Relaxed structures from a DFT study of these cases:
- Ti on Zn's site with added H near the interface of amorphous HfO2 on amorphous InGaZn4O7
- Ti on Zn's site near the interface of amorphous HfO2 on amorphous InGaZn4O7

They can include metastable forms and reference structures, such as a clean host or a free molecule. Learned potentials proposed many of the starting structures, and made any amorphous part.

A periodic cell (Ga11Hf40In11O157TiZn43, charge +2), relaxed in r2SCAN:
263
Lattice="11 0 0 0 11 0 0 0 26.5684" pbc="T T T"
O 4.397 8.614 0.121
O 2.954 6.475 0.642
O 10.959 7.121 0.559
In 1.505 2.519 0.841
O 6.784 8.977 0.901
O 9.723 9.5 0.889
Zn 0.159 10.796 1.037
Zn 7.331 7.11 1.097
O 6.168 5.552 1.311
Zn 5.89 1.798 1.439
Zn 2.846 8.374 1.397
O 1.311 4.48 1.475
O 1.854 9.967 1.498
O 5.162 10.98 1.538
In 7.992 10.527 1.57
Zn 4.41 6.002 1.943
O 10.868 1.583 2.005
Zn 3.319 0.047 2.179
Zn 10.175 7.933 2.179
O 7.797 1.453 2.297
O 2.627 1.855 2.486
Zn 5.543 9.154 2.471
O 5.397 3.242 2.606
O 8.896 4.137 2.644
Ga 9.304 2.375 2.727
Zn 6.923 4.367 2.677
O 8.423 7.25 2.771
O 4.246 7.815 2.829
Zn 1.464 5.176 3.226
O 3.443 5.439 3.613
O 7.039 9.962 3.576
Zn 0.978 1.841 3.713
In 3.722 3.219 3.742
O 0.101 6.497 3.674
O 10.245 9.158 3.935
O 3.965 10.566 4.05
In 9.047 5.691 4.101
Zn 5.766 0.216 4.39
Zn 8.173 8.629 4.36
O 9.949 1.891 4.475
O 1.71 3.521 4.451
Ga 3.654 7.1 4.514
O 7.089 4.881 4.611
O 2.185 8.335 4.581
Zn 10.103 10.955 4.632
Ga 0.4 7.94 4.788
O 5.007 2.054 5.043
O 1.247 0.29 5.104
Ga 2.701 10.018 5.193
Zn 6.338 3.369 5.441
O 8.261 7.197 5.652
O 5.013 7.389 5.712
Zn 1.013 4.642 5.925
O 10.023 4.931 5.868
Zn 9.526 3.034 6.069
Zn 6.508 6.155 6.05
O 8.89 10.526 6.085
O 2.277 6.049 6.335
O 5.962 10.835 6.412
O 0.08 7.963 6.606
Ga 1.173 1.296 6.669
O 7.73 2.44 6.737
Zn 4.633 1.308 6.77
Zn 5.298 8.979 6.772
Ga 7.63 0.534 6.936
O 0.395 2.914 6.944
O 5.363 4.526 6.871
O 3.192 9.464 6.937
Zn 10.088 9.576 7.236
In 9.453 6.539 7.285
Zn 3.707 5.307 7.402
O 2.839 1.128 7.465
Zn 1.982 7.627 7.579
O 0.278 0.115 7.806
O 7.652 5.519 7.991
In 6.604 3.655 8.391
O 6.271 8.331 8.367
O 5.229 2.042 8.502
Ga 2.61 10.422 8.528
O 9.251 8.406 8.636
Zn 0.633 3.88 8.686
O 10.731 5.617 8.732
O 7.699 0.273 8.75
O 3.533 6.841 8.807
O 2.583 4.115 8.892
O 1.583 8.933 9.102
Zn 3.313 2.34 9.193
Ga 0.278 0.926 9.483
Zn 4.565 8.332 9.526
Zn 5.757 0.553 9.572
In 6.728 6.479 9.583
O 4.211 10.258 9.613
O 10.681 2.592 9.812
In 7.576 9.358 9.812
O 2.062 0.734 9.926
O 5.378 4.91 10.071
In 10.715 8.915 10.058
Zn 8.27 1.357 10.435
O 7.378 3.122 10.397
In 3.34 5.452 10.389
Ga 10.251 5.86 10.448
O 10.142 10.889 10.428
O 8.436 6.111 10.869
O 6.084 8.012 10.885
O 6.887 0.029 11.098
O 4.038 2.196 11.06
O 0.452 7.191 11.066
Zn 5.601 3.361 11.372
O 8.926 8.863 11.436
In 3.454 0.075 11.545
Zn 8.408 4.256 11.633
O 10.46 4.548 11.714
O 3.61 7.335 11.709
Zn 10.739 2.601 11.779
Ti 1.907 7.967 11.981
O 2.369 4.779 12.148
O 1.775 9.743 12.087
O 9.071 1.592 12.314
Zn 9.423 10.607 12.252
Zn 2.704 2.737 12.405
Zn 8.316 7.38 12.524
Ga 5.189 8.044 12.609
O 4.806 9.845 12.628
O 1.011 1.857 12.99
Zn 6.474 10.84 12.984
Zn 0.503 5.459 13.126
O 5.151 4.032 13.174
O 6.562 7.036 13.392
O 3.691 0.979 13.478
O 8.201 4.121 13.545
O 1.49 7.279 13.599
O 6.56 1.656 13.822
Zn 3.51 5.009 13.775
O 9.661 6.647 13.796
Zn 1.063 10.949 13.808
Ga 8.3 2.295 13.908
O 10.263 9.993 13.862
Zn 6.5 5.1 13.964
O 7.261 9.598 14.272
O 2.929 3.199 14.403
Zn 10.705 8.159 14.399
O 10.938 4.312 14.645
O 4.535 8.185 14.612
Zn 4.09 10.297 14.596
Hf 4.811 2.248 14.705
O 2.197 9.761 14.943
Hf 1.113 2.726 15.032
O 9.38 1.544 15.198
Hf 9.269 5.285 15.352
Hf 8.817 10.312 15.416
O 3.043 5.788 15.453
Hf 2.612 7.766 15.47
Hf 6.556 7.866 15.525
O 7.275 5.909 15.591
O 1.006 0.896 15.661
O 4.785 0.693 16.018
O 5.067 3.803 16.029
O 0.666 7.727 16.068
O 8.536 8.315 16.088
O 8.208 3.75 16.19
O 7.591 0.443 16.55
O 10.387 9.899 16.585
O 1.822 3.361 16.819
O 5.377 6.598 16.977
O 5.897 9.12 16.983
Hf 1.397 10.34 16.952
O 9.79 5.996 17.127
Hf 8.762 2.081 17.239
Hf 3.37 4.683 17.179
O 2.947 8.801 17.18
Hf 6.607 4.716 17.372
Hf 10.219 7.972 17.521
Hf 5.872 0.093 17.676
O 2.021 0.766 18.134
O 10.231 3.493 18.074
Hf 4.518 7.932 18.205
O 10.199 0.977 18.26
O 7.252 2.878 18.311
O 2.995 6.295 18.346
Hf 0.909 2.339 18.54
O 4.897 4.301 18.499
O 0.507 9.31 18.631
O 7.671 5.812 18.717
O 8.822 8.671 18.904
O 7.498 0.313 19.01
O 4.752 9.905 18.963
O 5.111 1.519 19.204
O 2.317 3.858 19.199
Hf 9.555 5.126 19.192
O 0.218 6.756 19.222
Hf 9.34 10.627 19.594
O 5.647 7.435 19.837
Hf 4.192 3.265 20.1
Hf 1.802 5.691 20.122
Hf 7.202 2.021 20.326
Hf 7.678 7.728 20.301
O 8.639 3.657 20.387
O 0.617 2.035 20.519
Hf 1.123 8.857 20.451
Hf 4.376 0.01 20.561
O 2.414 10.377 20.607
O 2.724 7.576 20.675
O 8.98 1.156 20.839
O 10.93 4.686 20.757
O 8.961 6.414 20.935
O 10.868 10.383 21.045
O 5.898 3.449 21.109
O 3.349 1.716 21.177
O 3.543 4.985 21.217
O 8.348 9.537 21.27
O 6.169 0.549 21.44
Hf 9.995 2.773 21.592
Hf 4.699 7.389 21.69
Hf 1.591 0.8 21.87
O 4.723 9.461 21.874
O 10.958 7.972 22.046
O 6.72 8 22.163
O 1.392 5.914 22.329
Hf 10.186 5.92 22.497
O 5.747 5.9 22.646
O 7.854 2.556 22.668
Hf 6.598 10.052 22.718
O 1.687 3.172 22.908
Hf 9.919 9.882 22.872
O 10.83 1.157 22.966
Hf 6.53 4.083 22.986
O 1.56 9.718 22.992
Hf 2.899 4.613 23.15
O 10.288 3.961 23.23
O 8.267 5.497 23.449
O 3.582 7.335 23.374
Hf 1.545 7.692 23.463
O 4.608 3.481 23.626
O 8.294 10.897 23.551
O 2.42 0.959 23.775
O 8.858 8.268 23.775
Hf 7.112 7.094 24.102
O 5.723 0.604 24.232
Hf 0.498 2.478 24.516
O 10.957 6.731 24.482
O 6.067 8.909 24.501
Hf 7.752 1.51 24.653
O 2.444 5.691 24.832
O 10.763 9.711 24.776
Hf 4.071 1.879 24.861
Zn 9.117 4.16 24.926
O 7.169 3.578 24.977
Hf 1.841 10.432 25
O 9.53 2.103 25.136
O 5.606 6.119 25.253
O 2.136 8.418 25.284
O 2.382 2.941 25.543
Hf 3.916 7.158 25.461
Hf 9.855 8.109 25.654
O 3.659 0.033 25.79
O 10.965 4.121 25.754
O 8.193 7.012 25.911
O 0.831 0.898 26.046
Hf 5.556 10.189 26.063
O 7.277 0.396 26.312
Zn 5.899 4.402 26.269
O 5.089 2.613 26.4
Hf 1.092 5.648 26.405

A periodic cell (Ga11Hf40In11O157TiZn43, charge +2), relaxed in r2SCAN:
263
Lattice="11 0 0 0 11 0 0 0 26.5684" pbc="T T T"
O 4.382 8.585 0.121
O 10.9 7.13 0.576
O 2.923 6.479 0.655
In 1.53 2.522 0.829
O 6.744 8.978 0.947
O 9.707 9.517 0.885
Zn 7.317 7.123 1.147
Zn 0.169 10.794 1.058
O 6.157 5.555 1.312
Zn 5.877 1.805 1.475
O 1.312 4.473 1.48
Zn 2.861 8.373 1.471
O 1.853 9.963 1.529
O 5.165 10.986 1.524
In 7.974 10.523 1.6
O 10.886 1.596 1.992
Zn 4.408 6.015 1.983
Zn 3.323 0.06 2.169
Zn 10.146 7.954 2.217
O 7.811 1.47 2.265
O 2.649 1.873 2.469
O 5.402 3.263 2.611
Zn 5.533 9.165 2.571
Ga 9.316 2.379 2.744
O 8.911 4.145 2.669
Zn 6.935 4.381 2.702
O 8.406 7.262 2.807
O 4.243 7.802 2.878
Zn 1.466 5.169 3.241
O 3.447 5.428 3.629
O 7.059 9.979 3.607
Zn 0.989 1.842 3.704
O 0.109 6.503 3.662
In 3.741 3.221 3.771
O 10.253 9.172 3.937
O 4.009 10.564 4.004
In 9.053 5.711 4.143
Zn 5.79 0.225 4.449
O 9.96 1.881 4.49
O 1.721 3.521 4.453
Zn 8.196 8.687 4.489
O 7.106 4.874 4.632
Ga 3.634 7.057 4.616
O 2.191 8.343 4.565
Zn 10.131 10.949 4.719
Ga 0.406 7.948 4.783
O 1.283 0.308 5.084
O 5.032 2.058 5.066
Ga 2.739 10.024 5.153
Zn 6.377 3.361 5.488
O 8.278 7.193 5.706
O 5.052 7.393 5.739
Zn 1.058 4.681 5.94
O 10.057 4.957 5.892
Zn 9.567 3.055 6.099
Zn 6.535 6.151 6.088
O 8.896 10.412 6.124
O 2.388 6.084 6.306
O 6.002 10.829 6.439
Ga 1.191 1.35 6.641
O 0.091 7.923 6.588
Zn 4.683 1.304 6.807
O 7.78 2.406 6.762
O 0.454 2.986 6.937
O 5.401 4.53 6.896
Zn 5.323 8.959 6.865
O 3.291 9.498 6.863
Ga 7.683 0.49 6.98
Zn 10.194 9.553 7.346
O 2.853 1.146 7.428
In 9.49 6.553 7.362
Zn 3.751 5.308 7.483
Zn 1.991 7.62 7.587
O 0.149 0.261 7.716
O 7.686 5.504 8.03
In 6.641 3.643 8.421
Ga 2.666 10.446 8.431
O 5.245 2.056 8.533
O 6.307 8.318 8.47
Zn 0.664 3.895 8.721
O 7.67 0.239 8.802
O 10.814 5.648 8.784
O 9.393 8.394 8.75
O 1.492 9.059 8.845
O 2.64 4.113 8.865
O 3.535 6.891 8.907
Zn 3.326 2.324 9.208
Ga 0.234 0.899 9.448
O 4.247 10.319 9.484
Zn 5.789 0.543 9.595
In 6.744 6.452 9.628
Zn 4.572 8.387 9.702
O 10.728 2.59 9.807
O 2.042 0.731 9.873
In 7.691 9.319 9.854
O 5.387 4.857 10.076
In 10.919 8.93 10.25
O 7.415 3.051 10.427
In 3.299 5.449 10.423
O 10.032 10.904 10.378
Zn 8.274 1.267 10.518
Ga 10.408 5.94 10.533
O 8.523 6.104 10.863
O 6.115 7.93 10.995
O 4.08 2.027 11.09
O 0.717 7.162 11.15
O 6.814 10.928 11.189
Zn 5.618 3.285 11.337
O 8.997 8.827 11.501
In 3.385 10.936 11.45
Zn 8.478 4.238 11.586
O 10.478 4.507 11.704
Zn 10.755 2.552 11.752
O 3.798 8.912 11.768
O 1.324 9.728 11.806
O 2.262 4.415 11.985
Zn 2.644 2.553 12.274
O 3.668 6.575 12.274
Zn 9.429 10.553 12.297
O 9.13 1.517 12.393
Ti 2.128 8.107 12.39
Zn 8.326 7.33 12.505
Ga 5.11 7.75 12.627
O 1.009 1.648 12.92
Zn 0.693 5.205 13.07
Zn 6.372 10.898 13.09
O 5.228 3.881 13.176
O 4.385 0.326 13.368
Zn 3.565 4.934 13.445
O 6.62 6.933 13.415
O 8.301 4.072 13.523
Zn 1.022 10.681 13.611
O 1.388 6.912 13.712
Zn 6.584 5.004 13.918
O 9.559 6.604 13.873
O 6.739 1.664 13.994
Ga 8.471 2.274 14.002
O 2.324 9.113 14.048
O 10.228 9.873 13.95
O 2.976 2.752 14.262
O 7.27 9.606 14.272
Zn 10.752 8.004 14.356
O 0.019 4.099 14.597
O 4.674 8.163 14.565
Hf 4.912 2.219 14.685
Zn 4.025 10.101 14.904
Hf 1.102 2.408 14.975
O 3.105 5.524 15.196
O 9.683 1.579 15.286
Hf 9.357 5.157 15.269
O 1.37 0.452 15.422
Hf 2.615 7.488 15.449
Hf 6.667 7.818 15.447
Hf 8.856 10.255 15.47
O 7.353 5.83 15.56
O 5.067 3.753 16.034
O 4.742 0.757 16.072
O 8.198 3.672 16.149
O 0.744 7.946 16.102
O 8.581 8.326 16.13
O 7.623 0.523 16.483
O 1.825 3.194 16.722
O 3.128 9.182 16.676
O 10.333 9.964 16.821
O 5.622 6.705 16.946
O 5.955 9.21 16.901
Hf 3.325 4.635 17
O 9.825 5.991 17.027
Hf 1.389 10.275 17.073
Hf 8.744 2.089 17.286
Hf 6.62 4.777 17.311
O 3.043 6.656 17.47
Hf 10.25 7.915 17.546
Hf 5.877 0.157 17.619
Hf 4.584 8.062 17.988
O 10.214 3.542 18.096
O 1.911 0.777 18.177
O 10.191 1.05 18.349
O 7.241 2.977 18.328
O 4.8 4.493 18.434
Hf 0.863 2.405 18.572
O 7.678 5.881 18.706
O 0.733 9.083 18.679
O 8.89 8.655 18.95
O 4.679 10.001 18.872
O 7.497 0.409 18.953
O 2.231 4.055 19.104
O 5.111 1.61 19.174
Hf 9.505 5.131 19.201
O 0.142 6.565 19.181
Hf 9.275 10.653 19.608
O 5.547 7.514 19.739
Hf 4.171 3.38 20.037
Hf 7.151 2.078 20.318
Hf 7.619 7.718 20.252
O 8.583 3.67 20.415
Hf 1.574 5.607 20.351
Hf 4.346 0.099 20.501
O 0.546 2.129 20.546
O 2.636 7.452 20.629
Hf 1.176 8.919 20.58
O 2.402 10.466 20.657
O 8.909 1.166 20.874
O 10.796 4.694 20.884
O 8.872 6.43 20.977
O 10.802 10.389 21.023
O 3.289 1.825 21.057
O 5.844 3.511 21.09
O 8.25 9.562 21.237
O 3.401 4.89 21.289
O 6.112 0.594 21.418
Hf 4.636 7.408 21.642
Hf 9.892 2.785 21.66
O 4.687 9.485 21.785
Hf 1.567 0.925 21.878
O 10.947 7.907 22.035
O 6.656 7.999 22.126
O 1.31 5.828 22.444
O 5.675 5.904 22.58
Hf 10.031 5.966 22.607
O 7.787 2.577 22.676
Hf 6.543 10.057 22.665
O 1.587 3.062 22.896
O 1.494 9.643 22.949
Hf 9.881 9.86 22.864
O 10.799 1.132 23.004
Hf 6.46 4.103 23.008
Hf 2.811 4.501 23.233
O 10.194 3.968 23.309
O 3.54 7.368 23.354
O 8.16 5.485 23.485
Hf 1.496 7.636 23.51
O 8.253 10.869 23.539
O 4.561 3.457 23.637
O 2.537 0.861 23.692
O 8.861 8.19 23.711
Hf 7.037 7.122 24.092
O 5.694 0.617 24.224
O 10.895 6.717 24.539
O 6.042 8.932 24.473
Hf 0.388 2.481 24.57
Hf 7.69 1.474 24.662
O 2.386 5.703 24.847
O 10.723 9.696 24.756
Hf 4.069 1.832 24.877
Hf 1.824 10.422 24.945
O 7.118 3.556 25.002
Zn 9.04 4.133 25.011
O 9.463 2.076 25.186
O 5.555 6.09 25.21
O 2.105 8.425 25.292
O 2.335 2.949 25.459
Hf 3.873 7.146 25.468
Hf 9.803 8.125 25.686
O 3.623 0.01 25.809
O 10.906 4.12 25.809
O 8.114 7.076 25.905
O 0.832 0.891 26.011
Hf 5.531 10.163 26.104
O 7.266 0.35 26.299
Zn 5.866 4.393 26.306
O 5.041 2.602 26.423
Hf 1.048 5.662 26.45

A periodic cell (Ga11Hf40In11O157TiZn43), relaxed in r2SCAN:
263
Lattice="11 0 0 0 11 0 0 0 26.5684" pbc="T T T"
O 4.389 8.593 0.104
O 10.941 7.1 0.548
O 2.947 6.444 0.64
In 1.48 2.513 0.846
O 6.755 8.956 0.917
O 9.704 9.478 0.879
Zn 0.118 10.794 1.046
Zn 7.323 7.098 1.111
O 6.159 5.541 1.296
O 1.877 9.972 1.286
Zn 2.86 8.354 1.432
Zn 5.876 1.781 1.454
O 1.275 4.472 1.466
O 5.157 10.963 1.512
In 7.975 10.495 1.596
O 10.845 1.569 1.996
Zn 4.412 5.985 1.971
Zn 3.302 0.037 2.132
Zn 10.161 7.907 2.184
O 7.78 1.442 2.275
O 2.609 1.833 2.471
Zn 5.514 9.127 2.517
O 5.361 3.248 2.562
O 8.879 4.131 2.622
Ga 9.28 2.368 2.732
Zn 6.901 4.352 2.681
O 8.405 7.247 2.767
O 4.205 7.786 2.843
Zn 1.443 5.166 3.22
O 3.427 5.401 3.59
O 0.086 6.506 3.639
O 7.017 9.952 3.573
Zn 0.958 1.832 3.715
In 3.711 3.2 3.747
O 10.239 9.161 3.902
O 3.951 10.553 3.994
In 9.032 5.686 4.098
Zn 5.747 0.22 4.392
O 1.687 3.515 4.424
Zn 8.17 8.651 4.401
O 9.933 1.886 4.467
O 2.163 8.347 4.523
O 7.077 4.873 4.595
Ga 3.577 7.022 4.591
Zn 10.105 10.951 4.639
Ga 0.386 7.944 4.772
O 5.006 2.047 5.027
O 1.241 0.284 5.083
Ga 2.702 10.009 5.168
Zn 6.348 3.359 5.461
O 8.267 7.186 5.642
O 5.025 7.385 5.669
O 10.047 4.938 5.85
Zn 1.039 4.654 5.908
O 8.859 10.456 6.043
Zn 9.539 3.041 6.075
Zn 6.506 6.146 6.058
O 2.363 6.085 6.211
O 5.95 10.826 6.397
O 0.104 7.956 6.596
Ga 1.175 1.293 6.656
O 7.743 2.417 6.713
Zn 4.641 1.317 6.772
Zn 5.3 8.959 6.75
Ga 7.633 0.511 6.909
O 0.414 2.927 6.923
O 5.37 4.517 6.868
O 3.186 9.444 6.91
Zn 10.091 9.57 7.229
In 9.461 6.533 7.285
O 2.839 1.102 7.447
Zn 3.706 5.29 7.411
Zn 2.001 7.653 7.552
O 0.23 0.14 7.778
O 7.671 5.505 7.974
O 6.269 8.311 8.346
In 6.631 3.634 8.387
O 5.219 2.04 8.51
Ga 2.633 10.421 8.52
O 9.256 8.404 8.624
O 7.703 0.263 8.729
Zn 0.628 3.876 8.674
O 10.76 5.629 8.735
O 3.497 6.842 8.783
O 2.586 4.118 8.852
O 1.587 8.953 9.097
Zn 3.312 2.344 9.192
Zn 5.776 0.536 9.549
Ga 0.279 0.927 9.465
Zn 4.57 8.318 9.485
In 6.73 6.457 9.573
O 4.221 10.25 9.613
O 10.675 2.593 9.809
In 7.578 9.344 9.793
O 2.066 0.743 9.913
In 10.714 8.913 10.046
O 5.359 4.916 10.094
Zn 8.285 1.361 10.412
O 7.379 3.118 10.422
In 3.315 5.451 10.381
O 10.15 10.896 10.431
Ga 10.265 5.86 10.45
O 8.445 6.111 10.878
O 6.075 8.014 10.872
O 6.909 0.031 11.095
O 4.016 2.211 11.08
O 0.463 7.199 11.089
Zn 5.591 3.368 11.368
O 8.926 8.864 11.443
In 3.474 0.089 11.538
Zn 8.415 4.255 11.637
O 10.461 4.548 11.729
O 3.603 7.344 11.737
Zn 10.739 2.595 11.768
Ti 1.909 7.99 11.992
O 1.792 9.769 12.117
O 2.351 4.795 12.19
Zn 9.413 10.605 12.24
O 9.079 1.591 12.329
Zn 2.685 2.758 12.408
Zn 8.32 7.372 12.51
Ga 5.198 8.051 12.575
O 4.814 9.85 12.653
O 1.003 1.871 13.017
Zn 6.493 10.84 12.969
Zn 0.537 5.441 13.121
O 5.162 4.018 13.211
O 6.555 7.051 13.4
O 3.695 0.984 13.503
O 8.221 4.131 13.576
O 1.489 7.308 13.622
Zn 3.525 5.015 13.788
O 9.645 6.659 13.824
Zn 1.073 10.956 13.8
O 6.571 1.645 13.852
Ga 8.305 2.298 13.899
Zn 6.517 5.114 13.946
O 10.262 10.008 13.869
O 7.242 9.6 14.298
O 2.931 3.206 14.427
Zn 10.71 8.168 14.381
Zn 4.102 10.3 14.598
Hf 4.815 2.247 14.706
O 10.95 4.332 14.678
O 4.532 8.197 14.656
Hf 1.114 2.732 15.037
O 2.202 9.784 14.971
O 9.368 1.558 15.217
Hf 9.273 5.295 15.359
Hf 8.809 10.327 15.406
O 3.041 5.796 15.477
Hf 2.612 7.774 15.465
Hf 6.55 7.871 15.522
O 7.272 5.917 15.601
O 0.991 0.908 15.682
O 4.793 0.698 16.04
O 5.062 3.796 16.06
O 0.658 7.764 16.081
O 8.531 8.326 16.102
O 8.21 3.772 16.23
O 7.592 0.443 16.569
O 10.365 9.923 16.587
O 1.826 3.358 16.839
Hf 1.381 10.34 16.947
O 5.374 6.579 16.999
O 5.896 9.108 17
Hf 8.761 2.085 17.244
Hf 3.378 4.671 17.184
O 9.8 6.007 17.152
O 2.926 8.782 17.206
Hf 6.601 4.714 17.38
Hf 10.193 7.995 17.506
Hf 5.873 0.082 17.684
O 2.022 0.752 18.143
O 10.239 3.496 18.083
Hf 4.509 7.92 18.209
O 10.193 0.986 18.273
O 7.243 2.859 18.324
O 3 6.272 18.371
Hf 0.913 2.327 18.545
O 4.897 4.288 18.524
O 0.446 9.352 18.637
O 7.668 5.806 18.737
O 8.803 8.66 18.909
O 7.497 0.289 19.028
O 4.744 9.89 18.968
O 5.1 1.5 19.216
O 2.321 3.832 19.222
Hf 9.554 5.119 19.201
O 0.259 6.812 19.274
Hf 9.351 10.611 19.594
O 5.643 7.426 19.842
Hf 4.191 3.236 20.109
Hf 1.816 5.674 20.132
Hf 7.205 1.999 20.336
Hf 7.675 7.71 20.305
O 8.646 3.644 20.384
Hf 1.095 8.802 20.424
O 0.629 2.005 20.526
O 2.405 10.329 20.611
Hf 4.364 10.98 20.569
O 10.942 4.672 20.74
O 2.728 7.564 20.69
O 8.989 1.139 20.84
O 8.971 6.404 20.94
O 5.897 3.426 21.116
O 10.875 10.352 21.055
O 3.346 1.679 21.202
O 3.554 4.976 21.222
O 8.353 9.52 21.274
O 6.166 0.526 21.437
Hf 10.01 2.755 21.585
Hf 4.697 7.37 21.693
Hf 1.587 0.746 21.884
O 4.72 9.442 21.888
O 10.961 7.963 22.051
O 6.718 7.986 22.163
O 1.394 5.899 22.329
Hf 10.19 5.908 22.509
O 5.758 5.88 22.631
O 7.851 2.538 22.659
Hf 6.601 10.039 22.724
O 1.696 3.166 22.913
Hf 9.92 9.861 22.88
O 10.821 1.144 22.953
Hf 6.536 4.065 22.992
O 1.57 9.709 23.032
O 10.291 3.949 23.214
Hf 2.906 4.603 23.154
O 3.587 7.306 23.38
O 8.271 5.481 23.452
Hf 1.553 7.684 23.461
O 8.298 10.884 23.547
O 4.612 3.464 23.623
O 2.364 0.948 23.815
O 8.859 8.249 23.77
Hf 7.109 7.078 24.104
O 5.734 0.585 24.216
Hf 0.518 2.441 24.512
O 10.952 6.716 24.47
O 6.085 8.893 24.499
Hf 7.748 1.486 24.664
O 2.439 5.661 24.831
O 10.752 9.698 24.787
Hf 4.067 1.86 24.856
Zn 9.131 4.129 24.918
O 7.179 3.561 24.977
O 9.534 2.085 25.117
Hf 1.84 10.401 25.074
O 5.601 6.089 25.235
O 2.12 8.369 25.29
Hf 3.908 7.123 25.475
O 2.398 2.92 25.558
O 10.979 4.097 25.734
Hf 9.845 8.097 25.661
O 3.68 0.015 25.767
O 8.177 7.008 25.911
O 0.808 0.897 26.047
Hf 5.565 10.162 26.073
O 7.303 0.347 26.299
Zn 5.906 4.378 26.279
O 5.116 2.575 26.372
Hf 1.087 5.636 26.403
